Relaxed structures from a DFT study of an adlayer of atomic I on Ni/Si-terminated NiSi(010) (axes b < a < c)

They can include metastable forms and reference structures, such as a clean host or a free molecule. Learned potentials proposed many of the starting structures, and made any amorphous part.

A slab (I4Ni40Si40), relaxed in rev-vdW-DF2 with the first 32 atoms held:
84
Lattice="11.2008 0 0 -5.6004 10.3126 0 0 0 22.5" pbc="T T F"
Ni 1.742 0.04 6
Ni 7.342 0.04 6
Si -0.473 0.931 6
Si 5.128 0.931 6
Ni 1.058 2.618 6
Ni 6.659 2.618 6
Si 3.273 3.509 6
Si 8.873 3.509 6
Ni 1.742 5.196 6
Ni 7.343 5.196 6
Si -0.473 6.087 6
Si 5.128 6.087 6
Ni 1.058 7.774 6
Ni 6.659 7.774 6
Si -2.328 8.666 6
Si 3.273 8.666 6
Si 2.328 1.647 7.682
Si 7.928 1.647 7.682
Ni -1.058 2.538 7.682
Ni 4.542 2.538 7.682
Si 0.473 4.225 7.682
Si 6.073 4.225 7.682
Ni -1.742 5.117 7.682
Ni 3.858 5.117 7.682
Si -3.273 6.803 7.682
Si 2.328 6.803 7.682
Ni -1.058 7.695 7.682
Ni 4.542 7.695 7.682
Si 0.473 9.382 7.682
Si 6.073 9.382 7.682
Ni -1.742 10.273 7.682
Ni 3.858 10.273 7.682
Si -0.459 0.924 9.335
Si 3.249 3.514 9.334
Si 8.85 3.541 9.328
Si -0.456 6.064 9.345
Si 5.119 6.109 9.348
Ni 1.056 7.779 9.338
Si -2.338 8.687 9.329
Ni 7.351 0.044 9.363
Ni 1.752 0.055 9.353
Si 5.127 0.92 9.364
Ni 1.054 2.623 9.358
Ni 6.651 2.632 9.387
Ni 1.744 5.208 9.363
Ni 7.334 5.223 9.411
Ni 6.654 7.786 9.354
Si 3.264 8.653 9.356
Ni -1.042 7.695 10.949
Si 7.966 1.649 11.022
Ni 4.504 2.528 10.998
Ni -1.066 2.566 10.975
Si 5.991 4.24 11.026
Ni 3.842 5.122 11.012
Si 6.092 9.323 11.022
Si 0.468 9.378 11.034
Ni 3.871 10.268 11.017
Si 2.275 1.591 11.091
Si 0.528 4.188 11.063
Ni -1.702 5.124 11.085
Si -3.239 6.833 11.056
Si 2.303 6.819 11.07
Ni 4.504 7.69 11.077
Ni -1.724 10.287 11.097
Si -0.366 0.914 12.497
Ni 6.664 2.677 12.512
Ni 7.299 5.239 12.521
Si -0.308 6.091 12.541
Ni 7.336 0.11 12.553
Si 3.171 3.436 12.591
Si 8.775 3.532 12.638
Si -2.344 8.651 12.604
Ni 1.709 0.025 12.684
Si 5.213 0.965 12.686
Ni 1.037 2.656 12.705
Ni 1.783 5.242 12.667
Si 5.202 6.122 12.666
Ni 6.717 7.813 12.673
Ni 1.047 7.873 12.661
Si 3.184 8.705 12.658
I -0.794 3.023 14.755
I 3.584 5.718 14.768
I -0.873 8.038 14.76
I -4.948 9.172 14.863

A slab (I4Ni40Si40), relaxed in rev-vdW-DF2 with the first 32 atoms held:
84
Lattice="11.2008 0 0 -5.6004 10.3126 0 0 0 22.5" pbc="T T F"
Ni 1.742 0.04 6
Ni 7.342 0.04 6
Si -0.473 0.931 6
Si 5.128 0.931 6
Ni 1.058 2.618 6
Ni 6.659 2.618 6
Si 3.273 3.509 6
Si 8.873 3.509 6
Ni 1.742 5.196 6
Ni 7.343 5.196 6
Si -0.473 6.087 6
Si 5.128 6.087 6
Ni 1.058 7.774 6
Ni 6.659 7.774 6
Si -2.328 8.666 6
Si 3.273 8.666 6
Si 2.328 1.647 7.682
Si 7.928 1.647 7.682
Ni -1.058 2.538 7.682
Ni 4.542 2.538 7.682
Si 0.473 4.225 7.682
Si 6.073 4.225 7.682
Ni -1.742 5.117 7.682
Ni 3.858 5.117 7.682
Si -3.273 6.803 7.682
Si 2.328 6.803 7.682
Ni -1.058 7.695 7.682
Ni 4.542 7.695 7.682
Si 0.473 9.382 7.682
Si 6.073 9.382 7.682
Ni -1.742 10.273 7.682
Ni 3.858 10.273 7.682
Si 5.141 0.912 9.35
Si 3.264 3.539 9.336
Si 8.861 3.479 9.35
Ni 7.353 5.195 9.343
Si -0.472 6.109 9.326
Si 5.156 6.059 9.336
Ni 1.039 7.792 9.338
Si 3.238 8.69 9.307
Ni 1.757 0.049 9.392
Ni 7.338 0.055 9.356
Si -0.478 0.951 9.356
Ni 1.058 2.628 9.4
Ni 6.661 2.626 9.376
Ni 1.736 5.218 9.411
Ni 6.666 7.783 9.36
Si -2.322 8.663 9.358
Ni 4.537 7.7 10.891
Si 2.42 1.642 11.021
Ni 4.566 2.554 10.971
Si 0.394 4.204 11.015
Ni -1.76 5.12 10.961
Si -3.282 6.79 11.045
Si 2.313 6.842 11.035
Si 6.028 9.391 11.005
Ni 3.871 10.251 11.031
Si 7.892 1.585 11.079
Ni -1.122 2.522 11.109
Si 6.061 4.277 11.061
Ni 3.898 5.156 11.071
Ni -1.095 7.679 11.088
Si 0.54 9.292 11.073
Ni -1.692 10.24 11.07
Ni 1.716 0.096 12.511
Si 5.307 0.89 12.519
Ni 1.095 2.652 12.49
Si 8.688 3.565 12.547
Ni 1.74 5.213 12.475
Ni 6.615 2.695 12.631
Si 3.208 3.513 12.614
Si -0.35 6.047 12.586
Ni 6.661 7.865 12.556
Si 3.278 8.514 12.635
Ni 7.412 0.017 12.679
Si -0.395 0.944 12.672
Ni 7.261 5.319 12.659
Si 5.101 6.228 12.715
Si -2.397 8.717 12.711
Ni 1.092 7.803 12.764
I 4.789 2.947 14.743
I -1.871 5.224 14.715
I 9.24 0.621 14.816
I -0.398 8.728 14.809

A slab (I4Ni40Si40), relaxed in rev-vdW-DF2 with the first 32 atoms held:
84
Lattice="11.2008 0 0 -5.6004 10.3126 0 0 0 22.5" pbc="T T F"
Ni 1.742 0.04 6
Ni 7.342 0.04 6
Si -0.473 0.931 6
Si 5.128 0.931 6
Ni 1.058 2.618 6
Ni 6.659 2.618 6
Si 3.273 3.509 6
Si 8.873 3.509 6
Ni 1.742 5.196 6
Ni 7.343 5.196 6
Si -0.473 6.087 6
Si 5.128 6.087 6
Ni 1.058 7.774 6
Ni 6.659 7.774 6
Si -2.328 8.666 6
Si 3.273 8.666 6
Si 2.328 1.647 7.682
Si 7.928 1.647 7.682
Ni -1.058 2.538 7.682
Ni 4.542 2.538 7.682
Si 0.473 4.225 7.682
Si 6.073 4.225 7.682
Ni -1.742 5.117 7.682
Ni 3.858 5.117 7.682
Si -3.273 6.803 7.682
Si 2.328 6.803 7.682
Ni -1.058 7.695 7.682
Ni 4.542 7.695 7.682
Si 0.473 9.382 7.682
Si 6.073 9.382 7.682
Ni -1.742 10.273 7.682
Ni 3.858 10.273 7.682
Si 5.135 0.917 9.348
Si 3.236 3.532 9.32
Si 8.858 3.523 9.338
Si 5.129 6.07 9.341
Ni 1.052 7.789 9.341
Ni 6.648 7.778 9.309
Si -2.342 8.682 9.343
Si 3.252 8.684 9.326
Ni 1.736 0.059 9.395
Ni 7.351 0.062 9.37
Si -0.48 0.914 9.364
Ni 1.044 2.627 9.364
Ni 6.66 2.613 9.373
Ni 1.735 5.217 9.393
Ni 7.344 5.208 9.398
Si -0.478 6.091 9.358
Ni -1.084 2.53 10.998
Ni 4.506 2.559 10.971
Si 0.425 4.219 11.034
Si 6.06 4.183 11.012
Si -3.278 6.867 11.045
Ni -1.075 7.705 11.014
Ni 4.526 7.681 10.959
Si 0.496 9.327 11.029
Si 6.094 9.287 11.027
Si 7.922 1.629 11.123
Si 2.334 1.678 11.07
Ni -1.732 5.137 11.062
Ni 3.863 5.132 11.072
Si 2.312 6.834 11.067
Ni -1.733 10.271 11.053
Ni 3.863 10.267 11.1
Ni 1.772 0.047 12.524
Si -0.295 0.908 12.536
Si 5.252 0.948 12.491
Ni 1.696 5.248 12.548
Ni 7.356 5.244 12.506
Si 5.28 6.075 12.533
Ni 1.056 2.699 12.644
Si 8.802 3.522 12.648
Si 3.245 8.644 12.626
Ni 7.316 0.041 12.683
Ni 6.644 2.701 12.66
Si 3.187 3.553 12.653
Si -0.417 6.114 12.671
Ni 1.082 7.822 12.709
Ni 6.674 7.833 12.709
Si -2.368 8.626 12.701
I -0.874 2.903 14.773
I 4.783 2.967 14.759
I 4.74 8.13 14.776
I 0.786 9.273 14.906

A slab (I5Ni40Si40), relaxed in rev-vdW-DF2 with the first 32 atoms held:
85
Lattice="11.2008 0 0 -5.6004 10.3126 0 0 0 22.5" pbc="T T F"
Ni 1.742 0.04 6
Ni 7.342 0.04 6
Si -0.473 0.931 6
Si 5.128 0.931 6
Ni 1.058 2.618 6
Ni 6.659 2.618 6
Si 3.273 3.509 6
Si 8.873 3.509 6
Ni 1.742 5.196 6
Ni 7.343 5.196 6
Si -0.473 6.087 6
Si 5.128 6.087 6
Ni 1.058 7.774 6
Ni 6.659 7.774 6
Si -2.328 8.666 6
Si 3.273 8.666 6
Si 2.328 1.647 7.682
Si 7.928 1.647 7.682
Ni -1.058 2.538 7.682
Ni 4.542 2.538 7.682
Si 0.473 4.225 7.682
Si 6.073 4.225 7.682
Ni -1.742 5.117 7.682
Ni 3.858 5.117 7.682
Si -3.273 6.803 7.682
Si 2.328 6.803 7.682
Ni -1.058 7.695 7.682
Ni 4.542 7.695 7.682
Si 0.473 9.382 7.682
Si 6.073 9.382 7.682
Ni -1.742 10.273 7.682
Ni 3.858 10.273 7.682
Si 5.154 0.934 9.331
Si 3.245 3.549 9.321
Si 8.861 3.524 9.334
Si 5.139 6.063 9.342
Ni 1.04 7.779 9.345
Ni 6.65 7.767 9.322
Si 3.251 8.683 9.325
Ni 1.739 0.045 9.4
Ni 7.356 0.062 9.36
Si -0.481 0.915 9.357
Ni 1.044 2.631 9.364
Ni 6.67 2.633 9.386
Ni 1.725 5.223 9.415
Ni 7.353 5.207 9.369
Si -0.496 6.091 9.362
Si -2.342 8.646 9.352
Si 2.386 1.692 11.012
Ni -1.09 2.527 10.987
Ni 4.537 2.595 10.964
Si 0.402 4.223 11.038
Ni 4.53 7.682 10.952
Si 0.481 9.314 11.014
Si 6.061 9.314 11.012
Ni -1.74 10.269 10.983
Si 7.896 1.599 11.118
Si 6.122 4.23 11.066
Ni -1.744 5.112 11.086
Ni 3.885 5.142 11.08
Si -3.297 6.808 11.067
Si 2.33 6.838 11.059
Ni -1.092 7.67 11.069
Ni 3.865 10.271 11.108
Ni 1.756 0.097 12.473
Si 5.222 0.922 12.453
Ni 1.686 5.242 12.542
Si 5.268 6.105 12.548
Si -0.323 0.967 12.559
Ni 1.117 2.697 12.554
Si 8.736 3.45 12.603
Si 3.244 8.649 12.618
Si -2.399 8.7 12.632
Ni 7.287 0.018 12.669
Ni 6.599 2.672 12.661
Si 3.22 3.563 12.656
Ni 7.368 5.268 12.725
Si -0.421 6.142 12.723
Ni 1.102 7.814 12.687
Ni 6.657 7.865 12.665
I -1.192 2.402 14.786
I 4.796 3.073 14.781
I -2.248 6.115 14.803
I 4.717 8.101 14.789
I 0.667 9.21 14.864

A slab (I5Ni40Si40), relaxed in rev-vdW-DF2 with the first 32 atoms held:
85
Lattice="11.2008 0 0 -5.6004 10.3126 0 0 0 22.5" pbc="T T F"
Ni 1.742 0.04 6
Ni 7.342 0.04 6
Si -0.473 0.931 6
Si 5.128 0.931 6
Ni 1.058 2.618 6
Ni 6.659 2.618 6
Si 3.273 3.509 6
Si 8.873 3.509 6
Ni 1.742 5.196 6
Ni 7.343 5.196 6
Si -0.473 6.087 6
Si 5.128 6.087 6
Ni 1.058 7.774 6
Ni 6.659 7.774 6
Si -2.328 8.666 6
Si 3.273 8.666 6
Si 2.328 1.647 7.682
Si 7.928 1.647 7.682
Ni -1.058 2.538 7.682
Ni 4.542 2.538 7.682
Si 0.473 4.225 7.682
Si 6.073 4.225 7.682
Ni -1.742 5.117 7.682
Ni 3.858 5.117 7.682
Si -3.273 6.803 7.682
Si 2.328 6.803 7.682
Ni -1.058 7.695 7.682
Ni 4.542 7.695 7.682
Si 0.473 9.382 7.682
Si 6.073 9.382 7.682
Ni -1.742 10.273 7.682
Ni 3.858 10.273 7.682
Si -0.467 0.918 9.346
Si 5.14 0.965 9.325
Si 8.869 3.526 9.332
Si 5.137 6.071 9.345
Si -2.345 8.639 9.34
Si 3.257 8.696 9.334
Ni 1.742 0.044 9.36
Ni 7.341 0.07 9.415
Ni 1.053 2.626 9.35
Ni 6.661 2.644 9.371
Si 3.274 3.512 9.353
Ni 1.75 5.199 9.398
Ni 7.351 5.201 9.354
Si -0.476 6.083 9.358
Ni 1.048 7.782 9.39
Ni 6.653 7.774 9.353
Ni -1.764 10.283 10.94
Si 2.347 1.681 11.033
Ni -1.063 2.539 10.98
Si 0.449 4.208 11.039
Si 2.387 6.806 11.019
Ni 4.54 7.706 10.976
Si 0.387 9.36 11.007
Si 6.077 9.363 11.033
Si 7.927 1.675 11.077
Ni 4.516 2.553 11.076
Si 6.123 4.194 11.066
Ni -1.712 5.102 11.082
Ni 3.89 5.107 11.057
Si -3.306 6.739 11.053
Ni -1.1 7.655 11.069
Ni 3.892 10.294 11.096
Ni 7.309 0.049 12.482
Ni 1.715 5.261 12.539
Si 5.25 6.085 12.529
Ni 1.085 7.817 12.504
Si -2.458 8.678 12.52
Ni 1.745 0.119 12.585
Si 5.225 0.899 12.569
Si -0.328 0.988 12.566
Ni 1.136 2.715 12.628
Si 8.772 3.467 12.598
Ni 6.641 7.835 12.629
Si 3.197 8.674 12.635
Ni 6.639 2.675 12.718
Si 3.256 3.595 12.721
Ni 7.361 5.248 12.731
Si -0.404 6.129 12.709
I 3.682 0.141 14.691
I -1.049 2.494 14.775
I 5.169 3.614 14.823
I -2.243 6.123 14.823
I 4.777 8.163 14.78

A slab (I5Ni40Si40), relaxed in rev-vdW-DF2 with the first 32 atoms held:
85
Lattice="11.2008 0 0 -5.6004 10.3126 0 0 0 22.5" pbc="T T F"
Ni 1.742 0.04 6
Ni 7.342 0.04 6
Si -0.473 0.931 6
Si 5.128 0.931 6
Ni 1.058 2.618 6
Ni 6.659 2.618 6
Si 3.273 3.509 6
Si 8.873 3.509 6
Ni 1.742 5.196 6
Ni 7.343 5.196 6
Si -0.473 6.087 6
Si 5.128 6.087 6
Ni 1.058 7.774 6
Ni 6.659 7.774 6
Si -2.328 8.666 6
Si 3.273 8.666 6
Si 2.328 1.647 7.682
Si 7.928 1.647 7.682
Ni -1.058 2.538 7.682
Ni 4.542 2.538 7.682
Si 0.473 4.225 7.682
Si 6.073 4.225 7.682
Ni -1.742 5.117 7.682
Ni 3.858 5.117 7.682
Si -3.273 6.803 7.682
Si 2.328 6.803 7.682
Ni -1.058 7.695 7.682
Ni 4.542 7.695 7.682
Si 0.473 9.382 7.682
Si 6.073 9.382 7.682
Ni -1.742 10.273 7.682
Ni 3.858 10.273 7.682
Si -0.451 0.972 9.328
Si 3.28 3.525 9.339
Si 8.856 3.482 9.339
Ni 1.75 5.204 9.346
Ni 7.352 5.197 9.326
Si -0.464 6.117 9.333
Si 5.149 6.078 9.346
Si 3.248 8.664 9.328
Ni 1.761 0.049 9.38
Ni 7.333 0.042 9.371
Si 5.132 0.912 9.358
Ni 1.071 2.65 9.416
Ni 6.652 2.622 9.356
Ni 1.041 7.795 9.352
Ni 6.67 7.788 9.395
Si -2.3 8.667 9.38
Ni -1.751 5.115 10.944
Ni 9.452 0.003 10.967
Si 2.417 1.641 11.026
Ni 4.568 2.54 10.997
Si 6.087 4.244 11.044
Si 0.441 4.256 11.045
Si 2.316 6.749 11.008
Si -3.249 6.782 11.03
Ni 4.528 7.684 10.986
Si 6.002 9.416 10.997
Si 7.879 1.635 11.057
Ni -1.106 2.555 11.085
Ni 3.893 5.109 11.054
Si 0.535 9.304 11.117
Ni -1.699 10.249 11.095
Ni -1.08 7.706 11.154
Ni 1.671 0.113 12.516
Ni 1.096 2.65 12.488
Ni 6.64 7.85 12.472
Si 3.188 8.648 12.482
Si 5.288 0.903 12.568
Si -0.426 0.978 12.645
Si 3.201 3.525 12.644
Si 8.735 3.554 12.564
Ni 1.713 5.219 12.649
Ni 7.318 5.299 12.632
Si -0.417 6.048 12.593
Si 5.193 6.135 12.641
Ni 7.392 0.084 12.689
Ni 6.639 2.7 12.657
Ni 1.13 7.74 12.698
Si -2.462 8.716 12.722
I 4.82 3.083 14.748
I 9.207 0.506 14.776
I -1.784 5.169 14.761
I 2.184 6.56 14.857
I -1.682 9.078 15.131

A slab (I5Ni40Si40), relaxed in rev-vdW-DF2 with the first 32 atoms held:
85
Lattice="11.2008 0 0 -5.6004 10.3126 0 0 0 22.5" pbc="T T F"
Ni 1.742 0.04 6
Ni 7.342 0.04 6
Si -0.473 0.931 6
Si 5.128 0.931 6
Ni 1.058 2.618 6
Ni 6.659 2.618 6
Si 3.273 3.509 6
Si 8.873 3.509 6
Ni 1.742 5.196 6
Ni 7.343 5.196 6
Si -0.473 6.087 6
Si 5.128 6.087 6
Ni 1.058 7.774 6
Ni 6.659 7.774 6
Si -2.328 8.666 6
Si 3.273 8.666 6
Si 2.328 1.647 7.682
Si 7.928 1.647 7.682
Ni -1.058 2.538 7.682
Ni 4.542 2.538 7.682
Si 0.473 4.225 7.682
Si 6.073 4.225 7.682
Ni -1.742 5.117 7.682
Ni 3.858 5.117 7.682
Si -3.273 6.803 7.682
Si 2.328 6.803 7.682
Ni -1.058 7.695 7.682
Ni 4.542 7.695 7.682
Si 0.473 9.382 7.682
Si 6.073 9.382 7.682
Ni -1.742 10.273 7.682
Ni 3.858 10.273 7.682
Si -0.463 0.916 9.346
Si 3.256 3.483 9.342
Si 8.859 3.541 9.335
Si -0.467 6.075 9.348
Si 5.139 6.12 9.327
Si -2.332 8.684 9.334
Ni 1.751 0.046 9.353
Ni 7.35 0.042 9.399
Si 5.124 0.927 9.358
Ni 1.053 2.619 9.355
Ni 6.649 2.625 9.39
Ni 1.742 5.202 9.359
Ni 7.341 5.226 9.415
Ni 1.054 7.782 9.352
Ni 6.661 7.8 9.37
Si 3.274 8.667 9.353
Ni 3.836 5.128 10.943
Si 7.989 1.652 11.019
Ni -1.06 2.551 10.978
Si 0.479 4.208 11.034
Si 5.988 4.205 11.006
Si 2.345 6.836 11.038
Ni -1.063 7.697 10.983
Si 0.449 9.365 11.041
Si 2.296 1.583 11.055
Ni 4.502 2.5 11.068
Ni -1.707 5.139 11.096
Si -3.274 6.832 11.074
Ni 4.517 7.709 11.073
Si -5.077 9.351 11.065
Ni -1.712 10.259 11.084
Ni 3.889 10.264 11.056
Ni 7.316 0.107 12.538
Si -0.351 0.927 12.531
Ni 6.687 2.664 12.505
Si 3.142 3.519 12.521
Ni 7.309 5.207 12.482
Ni 1.041 2.678 12.63
Si 8.799 3.52 12.636
Ni 1.745 5.274 12.591
Si -0.329 6.143 12.567
Si 5.225 6.053 12.57
Ni 1.134 7.872 12.633
Si -2.432 8.62 12.601
Ni 1.762 0.092 12.732
Si 5.199 0.976 12.709
Ni 6.636 7.831 12.716
Si 3.253 8.752 12.718
I 3.688 5.282 14.696
I 3.375 0.965 14.822
I -0.817 3.011 14.777
I -1.06 7.634 14.777
I 5.155 8.768 14.821

A slab (I6Ni40Si40), relaxed in rev-vdW-DF2 with the first 32 atoms held:
86
Lattice="11.2008 0 0 -5.6004 10.3126 0 0 0 22.5" pbc="T T F"
Ni 1.742 0.04 6
Ni 7.342 0.04 6
Si -0.473 0.931 6
Si 5.128 0.931 6
Ni 1.058 2.618 6
Ni 6.659 2.618 6
Si 3.273 3.509 6
Si 8.873 3.509 6
Ni 1.742 5.196 6
Ni 7.343 5.196 6
Si -0.473 6.087 6
Si 5.128 6.087 6
Ni 1.058 7.774 6
Ni 6.659 7.774 6
Si -2.328 8.666 6
Si 3.273 8.666 6
Si 2.328 1.647 7.682
Si 7.928 1.647 7.682
Ni -1.058 2.538 7.682
Ni 4.542 2.538 7.682
Si 0.473 4.225 7.682
Si 6.073 4.225 7.682
Ni -1.742 5.117 7.682
Ni 3.858 5.117 7.682
Si -3.273 6.803 7.682
Si 2.328 6.803 7.682
Ni -1.058 7.695 7.682
Ni 4.542 7.695 7.682
Si 0.473 9.382 7.682
Si 6.073 9.382 7.682
Ni -1.742 10.273 7.682
Ni 3.858 10.273 7.682
Si 5.155 0.947 9.311
Ni 6.664 2.629 9.343
Si 3.265 3.507 9.345
Si -0.447 6.097 9.342
Si 5.137 6.059 9.341
Si -2.351 8.659 9.331
Si 3.248 8.686 9.322
Ni 1.734 0.058 9.367
Ni 7.347 0.059 9.376
Si -0.475 0.94 9.352
Ni 1.049 2.632 9.365
Si 8.881 3.501 9.354
Ni 1.758 5.203 9.36
Ni 7.35 5.192 9.35
Ni 1.06 7.793 9.433
Ni 6.651 7.782 9.36
Ni 4.53 7.689 10.936
Ni -1.742 10.3 10.946
Ni 4.531 2.525 11.028
Si 6.11 4.167 11.045
Ni -1.711 5.117 11.007
Si -3.273 6.765 11.019
Si 6.031 9.407 11.043
Si 7.891 1.626 11.062
Si 2.323 1.669 11.067
Ni -1.055 2.531 11.058
Si 0.487 4.213 11.07
Ni 3.873 5.09 11.076
Si 2.331 6.713 11.088
Ni -1.088 7.719 11.052
Si 0.47 9.409 11.075
Ni 3.88 10.291 11.074
Si 8.748 3.491 12.519
Si 5.248 6.11 12.509
Ni 1.048 7.802 12.522
Si 3.148 8.63 12.545
Si -2.468 8.72 12.51
Ni 1.67 0.111 12.631
Si 5.223 0.899 12.575
Ni 7.347 5.252 12.641
Ni 6.657 7.845 12.56
Ni 7.356 0.105 12.71
Si -0.44 1.023 12.733
Ni 1.142 2.667 12.706
Ni 6.636 2.671 12.718
Si 3.272 3.549 12.668
Ni 1.646 5.214 12.747
Si -0.47 6.151 12.657
I 3.733 0.033 14.711
I 4.658 7.793 14.688
I 8.918 1.058 14.805
I 5.09 3.548 14.771
I -2.223 5.918 14.754
I 1.099 3.925 15.013

A slab (I6Ni40Si40), relaxed in rev-vdW-DF2 with the first 32 atoms held:
86
Lattice="11.2008 0 0 -5.6004 10.3126 0 0 0 22.5" pbc="T T F"
Ni 1.742 0.04 6
Ni 7.342 0.04 6
Si -0.473 0.931 6
Si 5.128 0.931 6
Ni 1.058 2.618 6
Ni 6.659 2.618 6
Si 3.273 3.509 6
Si 8.873 3.509 6
Ni 1.742 5.196 6
Ni 7.343 5.196 6
Si -0.473 6.087 6
Si 5.128 6.087 6
Ni 1.058 7.774 6
Ni 6.659 7.774 6
Si -2.328 8.666 6
Si 3.273 8.666 6
Si 2.328 1.647 7.682
Si 7.928 1.647 7.682
Ni -1.058 2.538 7.682
Ni 4.542 2.538 7.682
Si 0.473 4.225 7.682
Si 6.073 4.225 7.682
Ni -1.742 5.117 7.682
Ni 3.858 5.117 7.682
Si -3.273 6.803 7.682
Si 2.328 6.803 7.682
Ni -1.058 7.695 7.682
Ni 4.542 7.695 7.682
Si 0.473 9.382 7.682
Si 6.073 9.382 7.682
Ni -1.742 10.273 7.682
Ni 3.858 10.273 7.682
Si -0.457 0.921 9.338
Si 5.143 0.921 9.337
Si 3.239 3.535 9.315
Si 8.84 3.535 9.315
Si -0.473 6.074 9.344
Si 5.127 6.075 9.344
Ni 1.044 7.77 9.323
Ni 6.644 7.77 9.323
Si -2.343 8.664 9.344
Si 3.258 8.664 9.344
Ni 1.752 0.06 9.367
Ni 7.353 0.06 9.367
Ni 1.064 2.635 9.403
Ni 6.665 2.635 9.403
Ni 1.736 5.211 9.383
Ni 7.336 5.211 9.383
Ni -1.071 2.571 10.939
Ni 4.529 2.571 10.939
Ni -1.067 7.664 11.005
Ni 4.533 7.664 11.005
Si 0.503 9.302 11.011
Si 6.104 9.302 11.012
Si 2.329 1.621 11.112
Si 7.93 1.621 11.112
Si 0.466 4.273 11.095
Si 6.067 4.273 11.095
Ni -1.722 5.128 11.07
Ni 3.879 5.128 11.07
Si -3.304 6.794 11.055
Si 2.296 6.794 11.055
Ni -1.741 10.273 11.051
Ni 3.859 10.272 11.051
Si -0.335 0.951 12.464
Si 5.265 0.951 12.463
Ni 1.045 2.695 12.628
Ni 6.645 2.694 12.628
Si 3.157 3.521 12.582
Si 8.757 3.521 12.582
Si -2.368 8.627 12.57
Si 3.232 8.627 12.57
Ni 1.73 0.018 12.669
Ni 7.33 0.018 12.669
Ni 1.71 5.282 12.744
Ni 7.31 5.281 12.743
Si -0.449 6.156 12.705
Si 5.152 6.156 12.705
Ni 1.078 7.819 12.676
Ni 6.679 7.819 12.676
I -0.89 2.719 14.674
I 4.711 2.723 14.675
I -2.257 6.229 14.791
I 3.342 6.235 14.79
I 0.548 9.242 14.825
I 6.153 9.24 14.826

A slab (I6Ni40Si40), relaxed in rev-vdW-DF2 with the first 32 atoms held:
86
Lattice="11.2008 0 0 -5.6004 10.3126 0 0 0 22.5" pbc="T T F"
Ni 1.742 0.04 6
Ni 7.342 0.04 6
Si -0.473 0.931 6
Si 5.128 0.931 6
Ni 1.058 2.618 6
Ni 6.659 2.618 6
Si 3.273 3.509 6
Si 8.873 3.509 6
Ni 1.742 5.196 6
Ni 7.343 5.196 6
Si -0.473 6.087 6
Si 5.128 6.087 6
Ni 1.058 7.774 6
Ni 6.659 7.774 6
Si -2.328 8.666 6
Si 3.273 8.666 6
Si 2.328 1.647 7.682
Si 7.928 1.647 7.682
Ni -1.058 2.538 7.682
Ni 4.542 2.538 7.682
Si 0.473 4.225 7.682
Si 6.073 4.225 7.682
Ni -1.742 5.117 7.682
Ni 3.858 5.117 7.682
Si -3.273 6.803 7.682
Si 2.328 6.803 7.682
Ni -1.058 7.695 7.682
Ni 4.542 7.695 7.682
Si 0.473 9.382 7.682
Si 6.073 9.382 7.682
Ni -1.742 10.273 7.682
Ni 3.858 10.273 7.682
Si 5.155 0.947 9.311
Ni 6.664 2.629 9.343
Si 3.265 3.507 9.345
Si -0.447 6.097 9.342
Si 5.136 6.059 9.341
Si -2.35 8.659 9.331
Si 3.249 8.686 9.322
Ni 1.734 0.058 9.367
Ni 7.347 0.059 9.376
Si -0.475 0.94 9.353
Ni 1.049 2.632 9.365
Si 8.881 3.5 9.354
Ni 1.759 5.203 9.36
Ni 7.35 5.192 9.351
Ni 1.06 7.793 9.433
Ni 6.651 7.783 9.36
Ni 4.531 7.689 10.937
Ni -1.742 10.301 10.947
Ni 4.531 2.524 11.028
Si 6.11 4.167 11.044
Ni -1.711 5.118 11.006
Si -3.272 6.766 11.019
Si 6.031 9.408 11.042
Si 7.891 1.626 11.062
Si 2.323 1.669 11.067
Ni -1.055 2.531 11.059
Si 0.488 4.213 11.07
Ni 3.873 5.09 11.077
Si 2.331 6.713 11.088
Ni -1.088 7.72 11.053
Si 0.471 9.409 11.075
Ni 3.881 10.292 11.075
Si 8.747 3.492 12.518
Si 5.249 6.11 12.509
Ni 1.049 7.802 12.523
Si 3.149 8.63 12.545
Si -2.468 8.722 12.511
Ni 1.669 0.112 12.63
Si 5.223 0.898 12.576
Ni 7.347 5.252 12.64
Ni 6.657 7.846 12.559
Ni 7.357 0.105 12.709
Si -0.441 1.024 12.736
Ni 1.142 2.667 12.705
Ni 6.635 2.671 12.717
Si 3.272 3.548 12.668
Ni 1.646 5.213 12.748
Si -0.47 6.15 12.656
I 3.736 0.023 14.714
I 4.659 7.791 14.69
I 8.92 1.061 14.806
I 5.091 3.544 14.771
I -2.223 5.917 14.753
I 1.098 3.923 15.013
